Relaxed structures from a DFT study of interstitial F in amorphous Ga-Zn oxide (Ga:Zn = 5:1)

They can include metastable forms and reference structures, such as a clean host or a free molecule. Learned potentials proposed many of the starting structures, and made any amorphous part.

A periodic cell (FGa60O102Zn12, charge -1), relaxed in r2SCAN:
175
Lattice="12.8936 0 0 0 12.8936 0 0 0 12.8936" pbc="T T T"
O 9.374 1.103 0.131
O 3.779 11.689 0.109
Ga 7.513 1.222 0.164
O 11.958 2.556 0.172
O 2.09 2.911 0.226
O 0.549 5.05 0.31
O 0.104 7.538 0.45
Zn 7.288 7.658 0.442
O 1.068 12.868 0.396
O 3.608 5.622 0.586
O 3.502 8.763 0.567
Ga 12.301 9.354 0.637
Ga 5.378 5.077 0.665
Zn 10.159 12.315 0.785
Ga 2.224 4.549 1.038
O 11.571 11.052 1.007
O 11.052 5.735 1.255
O 10.646 8.359 1.328
O 7.958 9.425 1.269
Ga 4.933 12.489 1.291
Zn 2.208 1.292 1.357
O 8.577 4 1.357
O 6.075 6.65 1.427
O 0.945 10.145 1.463
O 5.594 3.724 1.78
Ga 12.822 6.201 1.809
Ga 0.205 11.863 1.801
Ga 2.538 9.406 1.947
O 7.299 1.395 1.978
Ga 12.118 2.187 1.965
O 11.572 0.432 2.217
O 3.828 0.697 2.294
Ga 7.226 3.217 2.347
Ga 9.982 4.686 2.302
O 6.115 11.753 2.439
O 9.167 11.966 2.466
O 1.463 5.205 2.608
O 0.923 2.065 2.717
Ga 8.551 10.255 2.839
O 11.223 3.463 2.95
O 1.867 7.971 2.901
Ga 10.454 7.588 3.031
Ga 5.812 6.861 3.171
O 3.51 10.33 3.19
Ga 7.568 0.041 3.301
O 12.198 7.016 3.437
Zn 5.404 10.255 3.396
O 9.473 6.029 3.501
Ga 2.497 6.361 3.568
O 0.965 12.174 3.593
F 12.145 9.568 3.708
Ga 10.592 0.043 3.752
O 4.244 6.018 3.781
O 6.159 8.561 3.79
O 9.442 8.973 3.857
Ga 4.434 0.718 4.026
O 7.54 3.523 4.127
Ga 0.772 0.995 4.242
O 9.109 1.052 4.188
Ga 0.56 8.189 4.254
O 7.693 11.203 4.31
O 6.254 0.803 4.455
O 4.359 2.477 4.652
O 6.616 6.161 4.662
Zn 11.91 3.339 4.768
Zn 2.499 10.837 4.754
O 11.937 1.322 4.905
Zn 8.34 5.252 4.971
O 10.913 11.678 5.024
O 1.628 6.791 5.106
Ga 6.236 2.61 5.152
O 3.695 12.405 5.234
O 0.996 9.623 5.443
Ga 4.783 5.507 5.537
Ga 9.2 2.232 5.593
Ga 6.567 7.992 5.571
Ga 12.21 10.485 5.554
O 1.704 1.866 5.682
O 10.169 3.815 5.738
Ga 9.47 9.136 5.707
Ga 3.348 2.885 6.148
O 12.742 4.509 6.103
O 3.022 4.712 6.072
Ga 7.361 11.311 6.086
O 8.302 7.816 6.241
O 11.218 8.967 6.204
O 6.195 9.847 6.16
O 5.55 4.022 6.35
O 7.565 2.431 6.461
Ga 1.32 5.624 6.523
O 5.122 7.107 6.453
O 3.293 9.655 6.484
Zn 11.27 0.116 6.656
O 8.903 10.53 6.824
O 8.101 5.265 6.98
Ga 3.796 12.785 7.04
O 9.724 1.177 7.072
Ga 11.168 4.697 7.065
O 0.592 7.435 7.211
O 12.413 11.449 7.163
O 7.03 12.687 7.244
O 10.667 6.467 7.316
Ga 1.967 8.67 7.26
Ga 1.178 1.402 7.398
O 4.026 1.679 7.435
Ga 4.829 9.877 7.391
Ga 11.8 7.91 7.632
Ga 6.819 4.204 7.725
O 2.033 12.651 7.653
Ga 8.093 1.287 7.924
Ga 8.862 6.702 7.851
O 12.365 1.199 8.01
O 4.755 11.592 8.067
O 1.312 5.208 8.342
Ga 4.832 7.023 8.281
O 3.023 7.336 8.259
Ga 0.839 11.472 8.416
O 1.815 2.628 8.592
O 5.54 8.678 8.639
Ga 8.711 10.036 8.586
O 1.484 9.792 8.738
O 11.515 4.236 8.849
O 5.767 5.507 8.835
O 7.301 2.831 8.888
O 8.902 8.271 8.902
Ga 6.374 12.188 8.965
Ga 0.481 3.79 9.264
O 11.966 8.624 9.274
O 7.176 10.585 9.404
Zn 3.424 1.878 9.49
Ga 2.16 6.28 9.547
O 8.085 0.314 9.569
O 8.957 5.808 9.588
O 10.049 10.865 9.638
Ga 12.307 0.886 9.82
O 5.513 0.618 9.939
O 0.433 12.261 10.103
Ga 10.477 5.01 10.226
O 4.741 3.106 10.287
Ga 6.374 2.218 10.358
Ga 5.909 9.376 10.361
Ga 5.059 4.881 10.471
Ga 0.942 9.243 10.465
Ga 10.971 9.472 10.5
Ga 9.37 12.367 10.545
O 0.001 2.425 10.591
O 3.556 5.856 10.641
O 10.71 0.757 10.718
Zn 8.524 7.371 10.694
O 0.832 4.776 10.825
O 1.359 7.455 10.778
O 3.002 0.487 10.93
O 5.061 10.932 10.916
O 4.458 8.471 11.121
O 11.309 6.317 11.343
O 2.102 10.445 11.345
O 9.85 3.758 11.404
Ga 4.652 12.656 11.423
O 7.223 8.736 11.571
O 12.419 9.683 11.615
Ga 1.688 12.244 11.642
O 9.831 8.704 11.714
Ga 0.225 6.349 11.812
O 7.298 2.597 11.874
O 6.182 5.193 11.9
Ga 10.455 2.16 12.002
Ga 0.533 3.347 12.137
Ga 3.771 9.984 12.057
O 8.885 11.577 12.142
Zn 3.622 7.158 12.23
Zn 8.139 4.446 12.297
Ga 8.508 9.846 12.441
O 8.644 6.451 12.556
O 5.912 0.312 12.741
Ga 10.389 7.016 12.891

A periodic cell (FGa60O102Zn12, charge -1), relaxed in HSE06:
175
Lattice="12.8936 0 0 0 12.8936 0 0 0 12.8936" pbc="T T T"
O 9.365 1.097 0.093
O 3.801 11.699 0.109
Ga 7.514 1.239 0.156
O 11.951 2.563 0.166
O 2.079 2.925 0.224
O 0.542 5.06 0.3
O 0.099 7.544 0.44
Zn 7.287 7.659 0.444
O 1.083 12.869 0.391
O 3.612 5.615 0.581
O 3.497 8.779 0.583
Ga 12.302 9.365 0.63
Ga 5.38 5.078 0.67
Zn 10.155 12.324 0.8
Ga 2.215 4.564 1.024
O 11.586 11.066 0.996
O 11.049 5.752 1.259
O 10.653 8.362 1.319
O 7.973 9.425 1.271
Ga 4.943 12.516 1.286
Zn 2.201 1.305 1.366
O 8.575 4.009 1.361
O 6.069 6.653 1.433
O 0.946 10.143 1.453
O 5.605 3.725 1.775
Ga 12.818 6.218 1.8
Ga 0.214 11.866 1.789
O 7.32 1.401 1.971
Ga 12.102 2.197 1.96
Ga 2.528 9.41 1.962
O 11.54 0.456 2.207
O 3.832 0.702 2.299
Ga 7.23 3.218 2.347
Ga 9.98 4.697 2.297
O 6.12 11.762 2.422
O 9.163 11.964 2.477
O 1.46 5.229 2.585
O 0.906 2.088 2.711
Ga 8.558 10.258 2.843
O 11.217 3.478 2.94
O 1.867 7.981 2.924
Ga 10.453 7.589 3.018
Ga 5.791 6.866 3.173
O 3.514 10.308 3.21
Ga 7.576 0.041 3.296
O 12.195 7.034 3.425
Zn 5.414 10.254 3.358
O 9.473 6.035 3.495
O 0.94 12.207 3.547
Ga 2.482 6.362 3.575
F 12.159 9.579 3.724
Ga 10.61 0.066 3.766
O 4.228 6.028 3.79
O 6.14 8.558 3.797
O 9.45 8.975 3.853
Ga 4.437 0.706 4.029
O 7.53 3.526 4.123
Ga 0.76 1.003 4.223
O 9.111 1.048 4.198
Ga 0.556 8.189 4.265
O 7.675 11.193 4.305
O 6.256 0.806 4.435
O 4.363 2.46 4.659
O 6.595 6.163 4.657
Zn 11.898 3.35 4.759
Zn 2.586 10.749 4.836
O 11.932 1.335 4.89
Zn 8.32 5.26 4.964
O 10.939 11.695 5.029
Ga 6.239 2.604 5.147
O 1.603 6.774 5.104
O 3.712 12.396 5.247
Ga 4.78 5.502 5.537
O 0.998 9.613 5.461
Ga 9.201 2.224 5.603
Ga 6.557 7.987 5.571
Ga 12.213 10.482 5.566
O 1.697 1.854 5.677
O 10.171 3.802 5.75
Ga 9.472 9.111 5.703
Ga 3.336 2.877 6.131
O 12.738 4.51 6.106
O 3.021 4.702 6.065
Ga 7.365 11.292 6.084
O 8.297 7.8 6.222
O 11.218 8.96 6.201
O 6.197 9.833 6.182
O 5.553 4.02 6.341
O 7.562 2.416 6.454
Ga 1.318 5.612 6.526
O 5.123 7.096 6.462
O 3.293 9.64 6.523
Zn 11.266 0.105 6.664
O 8.9 10.503 6.816
O 8.089 5.261 6.981
Ga 3.792 12.789 7.047
O 9.723 1.178 7.079
Ga 11.166 4.695 7.063
O 0.593 7.426 7.219
O 12.41 11.434 7.177
O 7.044 12.67 7.239
O 10.66 6.461 7.306
Ga 1.961 8.659 7.299
Ga 1.184 1.394 7.396
O 3.992 1.682 7.434
Ga 4.84 9.88 7.412
Ga 11.798 7.898 7.623
O 2.03 12.641 7.649
Ga 6.809 4.202 7.721
Ga 8.861 6.691 7.849
Ga 8.092 1.278 7.919
O 12.376 1.177 8.009
O 4.762 11.6 8.061
O 1.331 5.198 8.343
Ga 4.829 7.02 8.284
O 3.022 7.332 8.275
Ga 0.834 11.476 8.424
O 1.79 2.614 8.606
Ga 8.706 10.025 8.582
O 5.514 8.675 8.663
O 11.521 4.247 8.845
O 5.757 5.501 8.836
O 1.462 9.791 8.756
O 7.292 2.822 8.872
O 8.857 8.259 8.888
Ga 6.385 12.188 8.961
Ga 0.478 3.796 9.265
O 11.934 8.597 9.264
O 7.168 10.578 9.387
Zn 3.412 1.895 9.499
O 8.098 0.301 9.558
O 8.969 5.809 9.583
Ga 2.159 6.272 9.558
O 10.039 10.85 9.635
Ga 12.316 0.893 9.819
O 5.534 0.614 9.94
O 0.45 12.278 10.106
Ga 10.477 5.005 10.224
Ga 6.372 2.222 10.349
O 4.745 3.111 10.282
Ga 5.915 9.382 10.374
Ga 5.056 4.884 10.476
Ga 0.964 9.249 10.49
Ga 10.976 9.468 10.49
Ga 9.379 12.361 10.543
O 12.874 2.44 10.593
O 3.564 5.87 10.642
O 10.719 0.75 10.708
Zn 8.531 7.373 10.691
O 0.837 4.782 10.822
O 1.35 7.454 10.773
O 3.019 0.489 10.932
O 5.068 10.936 10.92
O 4.478 8.486 11.16
O 11.306 6.304 11.347
O 9.852 3.75 11.393
O 2.117 10.454 11.355
Ga 4.666 12.658 11.419
O 7.233 8.746 11.575
O 12.422 9.684 11.602
Ga 1.704 12.253 11.641
O 9.84 8.7 11.705
Ga 0.217 6.353 11.806
O 7.293 2.603 11.861
O 6.175 5.189 11.905
Ga 10.461 2.154 11.986
Ga 0.525 3.355 12.137
Ga 3.783 9.995 12.076
O 8.911 11.56 12.135
Zn 3.633 7.169 12.248
Zn 8.146 4.444 12.296
Ga 8.524 9.839 12.444
O 8.647 6.458 12.554
O 5.915 0.331 12.737
Ga 10.39 7.021 12.885

A periodic cell (Ga60O102Zn12), relaxed in r2SCAN:
174
Lattice="12.8936 0 0 0 12.8936 0 0 0 12.8936" pbc="T T T"
O 0.485 4.908 0.125
O 3.779 11.789 0.137
O 9.331 1.067 0.151
Ga 7.489 1.259 0.182
O 11.901 2.405 0.183
O 3.572 5.584 0.226
O 2.107 2.854 0.254
O 1.083 0.039 0.429
O 0.215 7.518 0.433
Zn 7.247 7.631 0.383
Ga 5.353 5.129 0.564
O 3.416 8.802 0.645
Ga 12.302 9.355 0.605
Zn 10.129 12.268 0.748
Ga 2.198 4.583 0.859
O 11.594 11.072 0.928
O 7.971 9.39 1.199
O 8.563 4.021 1.345
O 11.1 5.786 1.313
O 10.697 8.366 1.267
Ga 4.958 12.532 1.323
O 5.989 6.687 1.405
Zn 2.22 1.297 1.491
O 0.866 10.104 1.586
O 5.562 3.783 1.69
Ga 12.827 6.338 1.849
Ga 0.203 11.891 1.77
O 7.254 1.43 1.998
Ga 12.065 2.139 1.99
Ga 2.486 9.396 2.07
O 11.579 0.379 2.25
O 3.876 0.737 2.342
Ga 7.174 3.265 2.316
Ga 9.974 4.694 2.282
O 1.486 5.354 2.393
O 6.155 11.73 2.417
O 9.144 11.954 2.448
O 0.871 2.182 2.747
Ga 8.472 10.253 2.776
O 11.151 3.422 2.932
Ga 10.427 7.604 2.987
O 3.512 10.475 3.132
Ga 5.784 6.836 3.173
O 2.019 8.024 3.214
Ga 7.566 0.037 3.287
O 12.229 7.309 3.431
Zn 5.373 10.253 3.411
O 9.486 6.045 3.483
O 1.104 12.355 3.456
Ga 2.529 6.309 3.558
Ga 10.557 12.864 3.74
O 4.253 5.911 3.803
O 6.085 8.537 3.81
O 9.481 9.033 3.777
Ga 4.462 0.691 4.073
O 7.513 3.549 4.089
O 9.115 1.03 4.169
Ga 0.8 1.08 4.257
O 7.676 11.146 4.311
O 6.283 0.745 4.493
Zn 2.33 11.061 4.546
Ga 0.653 8.065 4.607
O 4.418 2.458 4.659
Zn 11.853 3.255 4.724
O 6.592 6.163 4.685
O 0.67 9.925 4.764
O 11.956 1.255 4.942
Zn 8.341 5.253 4.939
O 1.493 6.401 5.044
O 10.875 11.621 5.007
Ga 6.289 2.587 5.143
O 3.655 12.433 5.274
Ga 9.233 2.18 5.592
Ga 4.857 5.476 5.58
Ga 6.481 7.985 5.615
Ga 9.345 9.219 5.627
O 1.761 1.883 5.699
O 10.174 3.769 5.71
Ga 12.132 10.515 5.708
O 12.752 4.225 6.13
Ga 7.246 11.32 6.073
Ga 3.47 2.801 6.191
O 3.126 4.602 6.187
O 8.252 7.844 6.194
O 11.069 9.033 6.175
O 6.073 9.848 6.156
O 7.61 2.404 6.444
O 5.618 3.98 6.363
Ga 1.396 5.238 6.423
O 5.069 7.065 6.54
O 3.101 9.816 6.5
O 0.503 8.046 6.626
Zn 11.331 0.175 6.676
O 8.801 10.566 6.802
O 8.214 5.23 6.919
O 9.739 1.133 7.07
Ga 11.173 4.627 7.05
Ga 3.758 12.741 7.094
O 10.722 6.424 7.169
O 6.947 12.697 7.238
O 12.404 11.477 7.258
Ga 1.196 1.513 7.423
Ga 1.963 8.778 7.443
Ga 4.704 9.859 7.383
O 4.045 1.631 7.511
Ga 11.787 7.904 7.49
Ga 6.931 4.189 7.705
O 2.003 12.739 7.738
Ga 8.913 6.7 7.778
Ga 8.099 1.232 7.911
O 12.398 1.268 8.054
O 4.71 11.557 8.125
O 0.989 5.511 8.175
O 2.869 7.388 8.18
Ga 4.722 6.948 8.426
O 1.844 2.83 8.534
Ga 0.826 11.573 8.528
Ga 8.707 10.018 8.55
O 5.358 8.674 8.677
O 6.022 5.512 8.774
O 8.953 8.254 8.836
O 7.372 2.787 8.873
O 11.502 4.214 8.854
O 1.427 9.876 8.884
Ga 6.372 12.154 8.973
Ga 0.494 3.95 9.229
O 12.001 8.365 9.201
O 7.155 10.526 9.364
O 8.142 0.21 9.518
Zn 3.435 1.952 9.491
O 9.009 5.809 9.536
Ga 2.1 6.291 9.504
O 10.108 10.777 9.586
O 5.571 0.62 9.948
Ga 12.321 1.011 9.865
O 3.875 6.082 10.042
Ga 10.489 5.005 10.224
O 0.446 12.389 10.193
Ga 6.41 2.226 10.339
O 4.788 3.149 10.282
Ga 5.226 4.907 10.36
Ga 11.026 9.315 10.372
Ga 5.875 9.389 10.355
Ga 9.449 12.301 10.491
O 0.046 2.593 10.588
O 1.153 5.025 10.616
Zn 8.508 7.341 10.632
Ga 1.095 9.299 10.63
O 10.71 0.79 10.707
O 3.042 0.566 10.923
O 1.585 7.527 10.919
O 5.127 10.968 11.002
O 4.458 8.555 11.244
O 11.378 6.277 11.342
O 9.872 3.779 11.437
Ga 4.684 12.705 11.429
O 7.24 8.692 11.505
O 2.151 10.55 11.462
O 9.868 8.634 11.637
O 12.425 9.595 11.567
Ga 1.743 12.353 11.688
O 6.243 5.256 11.849
Ga 0.3 6.343 11.773
O 7.332 2.615 11.857
Ga 10.362 2.142 12.013
O 8.953 11.516 12.086
Zn 3.463 7.287 12.199
Ga 3.824 10.066 12.194
Ga 0.495 3.168 12.257
Zn 8.147 4.465 12.291
Ga 8.55 9.788 12.366
O 8.67 6.444 12.558
O 5.909 0.361 12.761
Ga 10.413 7.009 12.844
